Relaxed structures from a DFT study of CHC adsorbed on Rh(111) precovered with 4.0 N per nm²

They can include metastable forms and reference structures, such as a clean host or a free molecule. Learned potentials proposed many of the starting structures, and made any amorphous part.

A slab (C2HN4Rh64), relaxed in rev-vdW-DF2 with the first 32 atoms held:
71
Lattice="10.7803 0 0 -5.3901 9.336 0 0 0 22.5" pbc="T T F"
Rh 0 1.556 6
Rh 2.695 1.556 6
Rh 5.39 1.556 6
Rh 8.085 1.556 6
Rh -1.347 3.89 6
Rh 1.347 3.89 6
Rh 4.043 3.89 6
Rh 6.738 3.89 6
Rh -2.695 6.224 6
Rh 0 6.224 6
Rh 2.695 6.224 6
Rh 5.39 6.224 6
Rh -4.043 8.558 6
Rh -1.348 8.558 6
Rh 1.348 8.558 6
Rh 4.043 8.558 6
Rh 1.347 0.778 8.2
Rh 4.043 0.778 8.2
Rh 6.738 0.778 8.2
Rh 9.433 0.778 8.2
Rh 0 3.112 8.2
Rh 2.695 3.112 8.2
Rh 5.39 3.112 8.2
Rh 8.085 3.112 8.2
Rh -1.347 5.446 8.2
Rh 1.347 5.446 8.2
Rh 4.043 5.446 8.2
Rh 6.738 5.446 8.2
Rh -2.695 7.78 8.2
Rh 0 7.78 8.2
Rh 2.695 7.78 8.2
Rh 5.39 7.78 8.2
Rh 4.047 2.338 10.325
Rh 9.422 2.335 10.327
Rh 4.045 7.004 10.343
Rh 2.706 0.006 10.372
Rh 5.388 0.011 10.353
Rh 6.737 2.343 10.38
Rh 1.343 2.352 10.382
Rh -2.695 4.667 10.355
Rh 0 4.671 10.366
Rh 2.702 4.676 10.362
Rh 5.392 4.668 10.374
Rh -4.046 7.007 10.379
Rh -1.345 7 10.361
Rh 1.35 7.016 10.369
Rh 2.696 9.333 10.402
Rh 5.383 9.332 10.374
Rh 1.336 3.955 12.515
Rh -4.009 8.646 12.538
Rh 0.023 1.533 12.615
Rh 2.642 1.551 12.621
Rh 5.409 1.616 12.634
Rh 8.046 1.564 12.624
Rh -1.318 3.923 12.601
Rh 3.993 3.916 12.59
Rh 6.737 3.949 12.632
Rh -0.014 6.157 12.599
Rh 2.657 6.21 12.618
Rh -1.392 8.582 12.617
Rh 4.029 8.585 12.608
Rh 1.288 8.655 12.63
Rh -2.712 6.253 12.666
Rh 5.394 6.241 12.806
N -1.343 2.36 13.652
N 3.988 2.389 13.671
N 3.911 7.077 13.717
N 6.82 5.415 13.821
C -0.045 7.537 13.906
C -0.074 8.82 14.285
H 5.274 0.095 15.182

A slab (C2HN4Rh64), relaxed in rev-vdW-DF2 with the first 32 atoms held:
71
Lattice="10.7803 0 0 -5.3901 9.336 0 0 0 22.5" pbc="T T F"
Rh 0 1.556 6
Rh 2.695 1.556 6
Rh 5.39 1.556 6
Rh 8.085 1.556 6
Rh -1.347 3.89 6
Rh 1.347 3.89 6
Rh 4.043 3.89 6
Rh 6.738 3.89 6
Rh -2.695 6.224 6
Rh 0 6.224 6
Rh 2.695 6.224 6
Rh 5.39 6.224 6
Rh -4.043 8.558 6
Rh -1.348 8.558 6
Rh 1.348 8.558 6
Rh 4.043 8.558 6
Rh 1.347 0.778 8.2
Rh 4.043 0.778 8.2
Rh 6.738 0.778 8.2
Rh 9.433 0.778 8.2
Rh 0 3.112 8.2
Rh 2.695 3.112 8.2
Rh 5.39 3.112 8.2
Rh 8.085 3.112 8.2
Rh -1.347 5.446 8.2
Rh 1.347 5.446 8.2
Rh 4.043 5.446 8.2
Rh 6.738 5.446 8.2
Rh -2.695 7.78 8.2
Rh 0 7.78 8.2
Rh 2.695 7.78 8.2
Rh 5.39 7.78 8.2
Rh 4.047 2.338 10.326
Rh 9.422 2.339 10.339
Rh -2.693 4.668 10.336
Rh 4.036 7.005 10.321
Rh 2.708 0.007 10.375
Rh 5.386 0.013 10.355
Rh 1.344 2.353 10.381
Rh 6.747 2.35 10.393
Rh -0.015 4.663 10.389
Rh 2.701 4.669 10.373
Rh 5.391 4.671 10.38
Rh -1.345 6.99 10.366
Rh 1.349 7.011 10.365
Rh 6.726 7.006 10.378
Rh 2.696 9.329 10.394
Rh 5.387 9.334 10.38
Rh 1.331 3.934 12.532
Rh -3.992 8.611 12.549
Rh 0.045 1.529 12.614
Rh 2.652 1.547 12.626
Rh 8.075 1.519 12.633
Rh 5.407 1.602 12.64
Rh 4.031 3.916 12.605
Rh 6.716 3.932 12.606
Rh 0.029 6.169 12.595
Rh 2.663 6.198 12.624
Rh 5.384 6.244 12.602
Rh -2.729 6.31 12.614
Rh -1.371 8.585 12.63
Rh 1.299 8.649 12.627
Rh 4.033 8.582 12.609
Rh -1.343 3.906 12.724
N 9.46 2.219 13.706
N 3.995 2.383 13.685
N 7.969 4.786 13.702
N 4.018 7.012 13.662
C -0.006 7.537 13.912
C -0.051 8.819 14.296
H 5.306 0.09 15.197

A slab (C2HN4Rh64), relaxed in rev-vdW-DF2 with the first 32 atoms held:
71
Lattice="10.7803 0 0 -5.3901 9.336 0 0 0 22.5" pbc="T T F"
Rh 0 1.556 6
Rh 2.695 1.556 6
Rh 5.39 1.556 6
Rh 8.085 1.556 6
Rh -1.347 3.89 6
Rh 1.347 3.89 6
Rh 4.043 3.89 6
Rh 6.738 3.89 6
Rh -2.695 6.224 6
Rh 0 6.224 6
Rh 2.695 6.224 6
Rh 5.39 6.224 6
Rh -4.043 8.558 6
Rh -1.348 8.558 6
Rh 1.348 8.558 6
Rh 4.043 8.558 6
Rh 1.347 0.778 8.2
Rh 4.043 0.778 8.2
Rh 6.738 0.778 8.2
Rh 9.433 0.778 8.2
Rh 0 3.112 8.2
Rh 2.695 3.112 8.2
Rh 5.39 3.112 8.2
Rh 8.085 3.112 8.2
Rh -1.347 5.446 8.2
Rh 1.347 5.446 8.2
Rh 4.043 5.446 8.2
Rh 6.738 5.446 8.2
Rh -2.695 7.78 8.2
Rh 0 7.78 8.2
Rh 2.695 7.78 8.2
Rh 5.39 7.78 8.2
Rh 10.771 0.002 10.346
Rh 0 4.67 10.328
Rh 5.381 4.672 10.325
Rh 0.004 9.334 10.342
Rh 2.691 0.022 10.383
Rh 8.086 0.002 10.399
Rh 1.346 2.339 10.371
Rh 4.05 2.339 10.369
Rh 6.73 2.33 10.358
Rh 9.428 2.333 10.366
Rh 2.696 4.671 10.376
Rh 8.071 4.685 10.376
Rh -1.35 7.013 10.359
Rh 1.342 7.006 10.376
Rh 4.043 6.996 10.379
Rh 6.735 7 10.381
Rh 2.686 1.62 12.531
Rh 8.074 1.643 12.52
Rh 0 1.602 12.602
Rh 5.385 1.576 12.602
Rh -1.421 3.864 12.603
Rh 1.372 3.888 12.637
Rh 3.985 3.879 12.621
Rh 6.738 3.852 12.613
Rh -0.041 6.238 12.557
Rh 2.666 6.24 12.629
Rh 5.433 6.221 12.6
Rh -2.669 6.278 12.59
Rh -4.009 8.539 12.618
Rh -1.403 8.561 12.619
Rh 1.347 8.569 12.8
Rh 4.039 8.559 12.802
N 0.116 0.092 13.705
N 5.251 0.077 13.724
N 5.375 4.666 13.658
C 0.064 4.633 13.84
N 2.69 7.671 13.839
C -1.098 5.279 14.173
H -1.562 5.557 15.122
